Relaxed structures from a DFT study of one Cu atom on free-standing monolayer 1H-MoS2 with two S vacancies, one in each face and as close as they can be, at 4% biaxial tension

They can include metastable forms and reference structures, such as a clean host or a free molecule. Learned potentials proposed many of the starting structures, and made any amorphous part.

A slab (CuMo27S52, net moment 1 μB), relaxed in r2SCAN+rVV10:
80
Lattice="14.8468 8.5718 0 -14.8468 8.5718 0 0 0 17" pbc="T T F"
S -1.632 2.834 6.835
S -3.303 5.718 6.849
S 3.3 11.425 6.848
S 1.638 14.314 6.834
S 1.605 2.773 6.857
S 4.933 2.849 6.859
S -4.948 2.861 6.853
S -9.917 5.725 6.858
S -6.607 5.722 6.852
S 0 5.694 6.859
S 3.291 5.689 6.857
S 6.602 5.712 6.857
S 9.918 5.727 6.859
S -11.643 8.576 6.856
S -8.275 8.578 6.856
S -4.955 8.582 6.853
S -1.651 8.57 6.852
S 1.652 8.561 6.852
S 4.954 8.562 6.854
S 8.268 8.575 6.856
S 11.62 8.586 6.862
S -6.6 11.434 6.856
S -3.287 11.446 6.854
S 0.003 11.429 6.851
S 6.596 11.429 6.853
S -1.601 14.344 6.861
Mo 1.565 0.902 8.386
Mo -1.598 0.997 8.358
Mo -6.602 3.815 8.369
Mo -3.298 3.814 8.365
Mo -0.006 3.771 8.374
Mo 3.282 3.78 8.378
Mo 6.592 3.807 8.374
Mo -8.262 6.673 8.37
Mo -4.953 6.673 8.368
Mo -1.653 6.661 8.369
Mo 1.647 6.653 8.371
Mo 4.945 6.654 8.372
Mo 8.26 6.669 8.372
Mo 11.581 6.687 8.372
Mo -9.932 9.525 8.377
Mo -6.611 9.528 8.37
Mo -3.298 9.533 8.369
Mo 0.002 9.52 8.368
Mo 3.302 9.519 8.368
Mo 6.606 9.522 8.371
Mo 9.921 9.534 8.372
Mo -4.942 12.392 8.371
Mo -1.629 12.398 8.37
Mo 1.654 12.382 8.364
Mo 4.942 12.382 8.369
Mo 0.067 15.264 8.357
Mo 3.263 15.254 8.373
S -1.644 2.828 9.893
S 1.612 2.783 9.895
S -4.947 2.864 9.882
S 4.937 2.851 9.891
S -6.606 5.721 9.885
S -3.304 5.716 9.886
S -0.003 5.697 9.884
S 3.291 5.694 9.889
S 6.602 5.714 9.889
S 9.918 5.726 9.885
S -11.63 8.576 9.895
S -8.27 8.576 9.888
S -4.953 8.58 9.885
S -1.65 8.57 9.884
S 1.651 8.564 9.885
S 4.953 8.564 9.886
S 8.267 8.576 9.887
S 11.629 8.597 9.876
S -6.598 11.433 9.888
S -3.286 11.444 9.885
S 0.007 11.429 9.881
S 3.297 11.426 9.885
S 6.596 11.43 9.885
S -1.586 14.346 9.875
S 1.627 14.307 9.893
S 4.932 14.294 9.884
Cu 14.788 8.539 10.166

A slab (CuMo27S52, net moment 1 μB), relaxed in r2SCAN+rVV10:
80
Lattice="14.8468 8.5718 0 -14.8468 8.5718 0 0 0 17" pbc="T T F"
S -11.577 8.59 6.835
S -8.244 8.595 6.85
S 8.242 8.595 6.85
S 11.575 8.59 6.835
S -1.626 2.809 6.862
S 1.624 2.81 6.862
S -4.952 2.876 6.854
S 4.95 2.877 6.854
S -9.917 5.747 6.86
S -6.601 5.739 6.854
S -3.293 5.718 6.856
S -0.001 5.714 6.86
S 3.291 5.718 6.856
S 6.598 5.739 6.854
S 9.915 5.747 6.86
S -4.939 8.594 6.855
S -1.646 8.593 6.858
S 1.644 8.593 6.858
S 4.936 8.594 6.855
S -6.589 11.455 6.854
S -3.282 11.471 6.858
S -0.001 11.469 6.861
S 3.28 11.471 6.858
S 6.587 11.455 6.854
S -1.6 14.388 6.858
S 1.597 14.388 6.858
Mo -6.605 3.832 8.37
Mo -3.297 3.806 8.372
Mo -0.001 3.792 8.373
Mo 3.294 3.807 8.372
Mo 6.603 3.832 8.37
Mo -11.58 6.714 8.375
Mo -8.253 6.695 8.37
Mo -4.943 6.683 8.371
Mo -1.646 6.678 8.373
Mo 1.644 6.678 8.373
Mo 4.941 6.683 8.371
Mo 8.25 6.695 8.37
Mo 11.577 6.714 8.375
Mo -13.185 9.479 8.358
Mo -9.896 9.543 8.366
Mo -6.593 9.547 8.37
Mo 6.591 9.547 8.37
Mo 9.894 9.543 8.366
Mo 13.182 9.477 8.359
Mo -3.291 9.556 8.373
Mo -0.001 9.553 8.376
Mo 3.288 9.556 8.373
Mo -4.939 12.412 8.372
Mo -1.634 12.433 8.379
Mo 1.631 12.434 8.379
Mo 4.936 12.412 8.372
Mo -0.002 15.358 8.388
S -1.631 2.795 9.876
S 1.629 2.796 9.876
S -4.954 2.874 9.882
S 4.952 2.874 9.882
S -9.914 5.748 9.885
S -6.601 5.738 9.886
S -3.294 5.718 9.887
S -0.001 5.713 9.886
S 3.292 5.718 9.887
S 6.599 5.738 9.886
S 9.911 5.748 9.885
S -11.577 8.604 9.894
S -8.247 8.597 9.887
S -4.941 8.594 9.887
S -1.648 8.591 9.89
S 1.646 8.591 9.89
S 4.939 8.594 9.887
S 8.244 8.597 9.887
S 11.574 8.604 9.895
S -6.591 11.454 9.887
S -3.287 11.468 9.89
S -0.001 11.465 9.892
S 3.284 11.468 9.89
S 6.589 11.454 9.887
S -1.606 14.378 9.897
S 1.603 14.378 9.897
Cu -0.001 0.089 10.165
